Relaxed structures: Pm-3m BaSnO3(100) on P-3m1 La2O3(0001)

5 cells of BaSnO3(100) on 6 of La2O3(0001), with [010] along [11-20]; the film is strained by −1.1% and −4.8% in the plane and +2.2% along its normal. The learned potential PET-MAD placed the film on the substrate, for up to three pairs of terminations. DFT then relaxed up to 6 Å on each side of the interface, with the rest of the substrate held and the rest of the film rigid, and the same atoms of each slab alone.

The strained slab of Pm-3m BaSnO3(100) alone (25 Ba, 75 O and 25 Sn atoms), relaxed in r2SCAN+rVV10:
125
Lattice="3.9241 0 0 0 20.3902 0 0 0 33.6" pbc="T T F"
O 1.566 0.284 7.284
O 1.565 4.362 7.283
O 1.565 8.441 7.284
O 1.566 12.518 7.283
O 1.565 16.597 7.284
Sn 3.528 0.285 7.463
O 3.528 2.324 7.509
Sn 3.527 4.363 7.463
O 3.528 6.401 7.509
Sn 3.528 8.441 7.463
O 3.528 10.48 7.509
Sn 3.528 12.519 7.463
O 3.528 14.558 7.509
Sn 3.527 16.597 7.463
O 3.528 18.636 7.508
O 3.528 0.285 9.515
Ba 1.565 2.324 9.475
O 3.528 4.363 9.514
Ba 1.565 6.402 9.475
O 3.528 8.441 9.515
Ba 1.565 10.48 9.475
O 3.528 12.519 9.515
Ba 1.565 14.558 9.475
O 3.528 16.597 9.515
Ba 1.565 18.636 9.475
O 1.565 0.286 11.598
Sn 3.528 0.285 11.62
O 3.528 2.324 11.622
O 1.566 4.364 11.598
Sn 3.528 4.363 11.62
O 3.528 6.402 11.622
O 1.566 8.441 11.598
Sn 3.528 8.441 11.62
O 3.528 10.48 11.622
O 1.565 12.52 11.598
Sn 3.528 12.519 11.62
O 3.528 14.559 11.622
O 1.566 16.597 11.598
Sn 3.528 16.598 11.62
O 3.528 18.637 11.622
O 3.527 0.286 13.714
Ba 1.565 2.325 13.714
O 3.527 4.364 13.714
Ba 1.565 6.403 13.714
O 3.527 8.442 13.714
Ba 1.565 10.481 13.714
O 3.527 12.52 13.714
Ba 1.565 14.559 13.714
O 3.527 16.598 13.714
Ba 1.565 18.637 13.714
O 1.565 0.286 15.822
Sn 3.527 0.286 15.822
O 3.527 2.325 15.822
O 1.565 4.364 15.822
Sn 3.527 4.364 15.822
O 3.527 6.403 15.822
O 1.565 8.442 15.822
Sn 3.527 8.442 15.822
O 3.527 10.481 15.822
O 1.565 12.52 15.822
Sn 3.527 12.52 15.822
O 3.527 14.559 15.822
O 1.565 16.598 15.822
Sn 3.527 16.598 15.822
O 3.527 18.637 15.822
O 3.527 0.286 17.929
Ba 1.565 2.325 17.929
O 3.527 4.364 17.929
Ba 1.565 6.403 17.929
O 3.527 8.442 17.929
Ba 1.565 10.481 17.929
O 3.527 12.52 17.929
Ba 1.565 14.559 17.929
O 3.527 16.598 17.929
Ba 1.565 18.637 17.929
O 1.565 0.286 20.036
Sn 3.527 0.286 20.036
O 3.527 2.325 20.036
O 1.565 4.364 20.036
Sn 3.527 4.364 20.036
O 3.527 6.403 20.036
O 1.565 8.442 20.036
Sn 3.527 8.442 20.036
O 3.527 10.481 20.036
O 1.565 12.52 20.036
Sn 3.527 12.52 20.036
O 3.527 14.559 20.036
O 1.565 16.598 20.036
Sn 3.527 16.598 20.036
O 3.527 18.637 20.036
O 3.527 0.286 22.137
Ba 1.563 2.323 22.117
O 3.527 4.364 22.137
Ba 1.563 6.401 22.117
O 3.527 8.442 22.137
Ba 1.563 10.479 22.117
O 3.527 12.52 22.137
Ba 1.563 14.557 22.117
O 3.527 16.598 22.137
Ba 1.563 18.635 22.117
O 1.565 0.283 24.22
O 3.527 2.322 24.248
O 1.565 4.361 24.22
O 3.527 6.401 24.248
O 1.565 8.44 24.22
O 3.527 10.479 24.248
O 1.565 12.517 24.22
O 3.527 14.557 24.248
O 1.565 16.596 24.22
O 3.527 18.635 24.248
Sn 3.527 0.283 24.252
Sn 3.527 4.362 24.252
Sn 3.527 8.44 24.252
Sn 3.527 12.518 24.252
Sn 3.527 16.596 24.252
Ba 1.566 2.323 26.249
Ba 1.566 6.401 26.249
Ba 1.566 10.479 26.249
Ba 1.566 14.557 26.249
Ba 1.566 18.635 26.249
O 3.525 0.284 26.327
O 3.525 4.362 26.327
O 3.525 8.44 26.327
O 3.525 12.518 26.327
O 3.525 16.596 26.327

The interface (25 Ba, 36 La, 129 O and 25 Sn atoms), relaxed in r2SCAN+rVV10:
215
Lattice="3.9241 0 0 0 20.3902 0 0 0 51.2" pbc="T T F"
O 3.923 2.262 6.579
O 1.961 5.66 6.579
O 3.923 9.059 6.579
O 1.961 12.457 6.579
O 3.923 15.856 6.579
O 1.961 19.254 6.579
La 1.959 1.127 7.207
La 3.921 4.525 7.207
La 1.959 7.924 7.207
La 3.921 11.322 7.207
La 1.959 14.72 7.207
La 3.921 18.119 7.207
O 0.003 0.007 8.742
O 1.965 3.405 8.742
O 0.003 6.803 8.742
O 1.965 10.202 8.742
O 0.003 13.6 8.742
O 1.965 16.998 8.742
La 3.921 2.263 10.236
La 1.959 5.662 10.236
La 3.921 9.06 10.236
La 1.959 12.459 10.236
La 3.921 15.857 10.236
La 1.959 19.255 10.236
O 1.964 1.134 10.909
O 0.002 4.532 10.909
O 1.964 7.93 10.909
O 0.002 11.329 10.909
O 1.964 14.727 10.909
O 0.002 18.126 10.909
O 0 2.266 12.675
O 1.962 5.664 12.675
O 0 9.062 12.675
O 1.962 12.461 12.675
O 0 15.859 12.675
O 1.962 19.257 12.675
La 1.962 1.133 13.334
La 0 4.531 13.334
La 1.962 7.929 13.334
La 0 11.328 13.334
La 1.962 14.726 13.334
La 0 18.125 13.334
O 0 0 14.824
O 1.962 3.398 14.824
O 0 6.797 14.824
O 1.962 10.195 14.824
O 0 13.593 14.824
O 1.962 16.992 14.824
La 0 2.266 16.315
La 1.962 5.664 16.315
La 0 9.062 16.315
La 1.962 12.461 16.315
La 0 15.859 16.315
La 1.962 19.257 16.315
O 1.962 1.133 16.973
O 0 4.531 16.973
O 1.962 7.929 16.973
O 0 11.328 16.973
O 1.962 14.726 16.973
O 0 18.125 16.973
O 0 9.072 18.735
O 1.97 12.492 18.723
O 3.894 15.87 18.734
O 0.013 2.237 18.85
O 1.944 5.658 18.761
O 1.989 19.246 18.789
La 1.967 7.939 19.328
La 0 11.391 19.349
La 3.909 4.496 19.432
La 1.931 14.783 19.436
La 1.964 1.057 19.535
La 0.038 18.111 19.502
O 0.008 6.853 20.845
O 1.928 10.239 20.762
O 0.139 13.564 20.892
O 1.641 16.831 20.986
O 0.292 20.258 20.973
O 1.787 3.642 21.087
La 0.049 9.111 22.122
La 1.88 5.881 22.288
La 1.86 12.345 22.285
La 0.276 15.713 22.665
La 1.503 19.32 22.788
La 0.397 2.611 22.877
O 2.034 8.137 22.909
O 3.796 11.249 22.902
O 2.294 1.254 23.125
O 2.235 14.48 23.124
O 3.843 4.885 23.151
O 3.519 17.998 23.151
O 0.853 3.058 25.442
O 0.805 15.507 25.529
O 0.97 19.511 25.499
O 0.894 7.246 25.634
Ba 2.803 9.313 25.622
O 0.984 11.378 25.624
Ba 2.824 1.099 25.749
Ba 2.931 5.288 25.692
Ba 2.886 13.368 25.664
Ba 2.878 17.451 25.719
Sn 0.893 3.174 27.622
O 2.855 3.175 27.617
Sn 0.881 15.428 27.641
O 0.905 1.138 27.701
O 0.893 5.193 27.65
Sn 0.902 7.272 27.676
O 0.912 9.308 27.673
Sn 0.923 11.35 27.667
O 0.907 13.407 27.663
O 2.841 15.429 27.688
O 0.892 17.471 27.695
Sn 0.914 19.492 27.661
O 2.877 19.49 27.677
O 2.863 7.244 27.758
O 2.887 11.354 27.756
Ba 2.865 1.152 29.797
O 0.898 3.177 29.752
Ba 2.861 5.23 29.781
O 0.902 7.248 29.781
Ba 2.87 9.314 29.78
O 0.913 11.354 29.782
Ba 2.865 13.381 29.781
O 0.893 15.436 29.768
Ba 2.861 17.448 29.795
O 0.907 19.504 29.769
O 0.902 1.15 31.873
Sn 0.902 3.189 31.873
O 2.864 3.189 31.873
O 0.902 5.228 31.873
Sn 0.902 7.267 31.873
O 2.864 7.267 31.873
O 0.902 9.306 31.873
Sn 0.902 11.345 31.873
O 2.864 11.345 31.873
O 0.902 13.384 31.873
Sn 0.902 15.423 31.873
O 2.864 15.423 31.873
O 0.902 17.462 31.873
Sn 0.902 19.501 31.873
O 2.864 19.501 31.873
Ba 2.864 1.15 33.98
O 0.902 3.189 33.98
Ba 2.864 5.228 33.98
O 0.902 7.267 33.98
Ba 2.864 9.306 33.98
O 0.902 11.345 33.98
Ba 2.864 13.384 33.98
O 0.902 15.423 33.98
Ba 2.864 17.462 33.98
O 0.902 19.501 33.98
O 0.902 1.15 36.087
Sn 0.902 3.189 36.087
O 2.864 3.189 36.087
O 0.902 5.228 36.087
Sn 0.902 7.267 36.087
O 2.864 7.267 36.087
O 0.902 9.306 36.087
Sn 0.902 11.345 36.087
O 2.864 11.345 36.087
O 0.902 13.384 36.087
Sn 0.902 15.423 36.087
O 2.864 15.423 36.087
O 0.902 17.462 36.087
Sn 0.902 19.501 36.087
O 2.864 19.501 36.087
Ba 2.864 1.15 38.194
O 0.902 3.189 38.194
Ba 2.864 5.228 38.194
O 0.902 7.267 38.194
Ba 2.864 9.306 38.194
O 0.902 11.345 38.194
Ba 2.864 13.384 38.194
O 0.902 15.423 38.194
Ba 2.864 17.462 38.194
O 0.902 19.501 38.194
O 0.904 1.148 40.286
Sn 0.902 3.187 40.289
O 2.864 3.189 40.307
O 0.904 5.226 40.286
Sn 0.902 7.265 40.289
O 2.864 7.267 40.307
O 0.904 9.304 40.286
Sn 0.902 11.343 40.289
O 2.864 11.345 40.307
O 0.904 13.383 40.286
Sn 0.902 15.421 40.289
O 2.864 15.423 40.307
O 0.904 17.46 40.286
Sn 0.902 19.499 40.289
O 2.864 19.501 40.307
Ba 2.864 1.147 42.44
O 0.902 3.187 42.393
Ba 2.864 5.225 42.44
O 0.902 7.265 42.393
Ba 2.864 9.303 42.44
O 0.902 11.343 42.393
Ba 2.864 13.381 42.44
O 0.902 15.421 42.393
Ba 2.864 17.459 42.44
O 0.902 19.499 42.393
O 0.904 1.148 44.404
O 0.904 5.226 44.404
O 0.904 9.304 44.404
O 0.904 13.382 44.404
O 0.904 17.46 44.404
Sn 0.903 3.187 44.453
Sn 0.903 7.265 44.453
Sn 0.902 11.343 44.453
Sn 0.902 15.421 44.453
Sn 0.902 19.499 44.453
O 2.865 3.185 44.634
O 2.865 7.263 44.634
O 2.865 11.341 44.634
O 2.865 15.419 44.634
O 2.865 19.497 44.634

The strained slab of Pm-3m BaSnO3(100) alone (25 Ba, 75 O and 25 Sn atoms), relaxed in r2SCAN+rVV10:
125
Lattice="3.9241 0 0 0 20.3902 0 0 0 33.6" pbc="T T F"
O 0.896 3.205 7.276
O 0.896 7.283 7.276
O 0.896 11.361 7.276
O 0.896 15.44 7.276
O 0.896 19.517 7.276
Ba 2.859 1.166 7.36
Ba 2.859 5.244 7.36
Ba 2.859 9.322 7.36
Ba 2.858 13.4 7.36
Ba 2.859 17.478 7.36
Sn 0.897 3.205 9.346
Sn 0.897 7.283 9.346
Sn 0.896 11.361 9.346
Sn 0.896 15.439 9.346
Sn 0.897 19.517 9.346
O 0.897 1.166 9.357
O 2.859 3.205 9.386
O 0.897 5.244 9.357
O 2.859 7.283 9.387
O 0.896 9.322 9.357
O 2.859 11.361 9.386
O 0.896 13.4 9.357
O 2.859 15.439 9.386
O 0.897 17.479 9.357
O 2.859 19.517 9.387
Ba 2.858 1.167 11.478
O 0.897 3.206 11.465
Ba 2.858 5.245 11.478
O 0.897 7.284 11.465
Ba 2.859 9.323 11.478
O 0.897 11.362 11.465
Ba 2.858 13.401 11.478
O 0.897 15.44 11.465
Ba 2.858 17.479 11.478
O 0.897 19.518 11.465
O 0.897 1.167 13.565
Sn 0.897 3.206 13.565
O 2.859 3.206 13.565
O 0.897 5.245 13.565
Sn 0.897 7.284 13.565
O 2.859 7.284 13.565
O 0.897 9.323 13.565
Sn 0.897 11.362 13.565
O 2.859 11.362 13.565
O 0.897 13.401 13.565
Sn 0.897 15.44 13.565
O 2.859 15.44 13.565
O 0.897 17.479 13.565
Sn 0.897 19.518 13.565
O 2.859 19.518 13.565
Ba 2.859 1.167 15.672
O 0.897 3.206 15.672
Ba 2.859 5.245 15.672
O 0.897 7.284 15.672
Ba 2.859 9.323 15.672
O 0.897 11.362 15.672
Ba 2.859 13.401 15.672
O 0.897 15.44 15.672
Ba 2.859 17.479 15.672
O 0.897 19.518 15.672
O 0.897 1.167 17.779
Sn 0.897 3.206 17.779
O 2.859 3.206 17.779
O 0.897 5.245 17.779
Sn 0.897 7.284 17.779
O 2.859 7.284 17.779
O 0.897 9.323 17.779
Sn 0.897 11.362 17.779
O 2.859 11.362 17.779
O 0.897 13.401 17.779
Sn 0.897 15.44 17.779
O 2.859 15.44 17.779
O 0.897 17.479 17.779
Sn 0.897 19.518 17.779
O 2.859 19.518 17.779
Ba 2.859 1.167 19.887
O 0.897 3.206 19.887
Ba 2.859 5.245 19.887
O 0.897 7.284 19.887
Ba 2.859 9.323 19.887
O 0.897 11.362 19.887
Ba 2.859 13.401 19.887
O 0.897 15.44 19.887
Ba 2.859 17.479 19.887
O 0.897 19.518 19.887
O 0.898 1.166 21.978
Sn 0.897 3.205 21.981
O 2.859 3.206 21.999
O 0.898 5.244 21.978
Sn 0.897 7.283 21.981
O 2.859 7.284 21.999
O 0.898 9.322 21.978
Sn 0.897 11.361 21.981
O 2.859 11.363 21.999
O 0.898 13.4 21.978
Sn 0.897 15.439 21.981
O 2.859 15.441 21.999
O 0.898 17.478 21.978
Sn 0.897 19.517 21.981
O 2.859 19.519 21.999
Ba 2.858 1.165 24.133
O 0.896 3.204 24.085
Ba 2.858 5.243 24.133
O 0.896 7.282 24.085
Ba 2.858 9.321 24.133
O 0.896 11.36 24.085
Ba 2.858 13.399 24.133
O 0.896 15.438 24.085
Ba 2.858 17.477 24.133
O 0.896 19.516 24.085
O 0.899 1.165 26.097
Sn 0.897 3.204 26.145
O 0.899 5.243 26.097
Sn 0.897 7.282 26.145
O 0.899 9.321 26.097
Sn 0.897 11.36 26.145
O 0.899 13.399 26.097
Sn 0.897 15.438 26.145
O 0.899 17.477 26.097
Sn 0.897 19.517 26.145
O 2.859 3.202 26.326
O 2.859 7.28 26.326
O 2.859 11.358 26.326
O 2.859 15.436 26.326
O 2.859 19.514 26.326
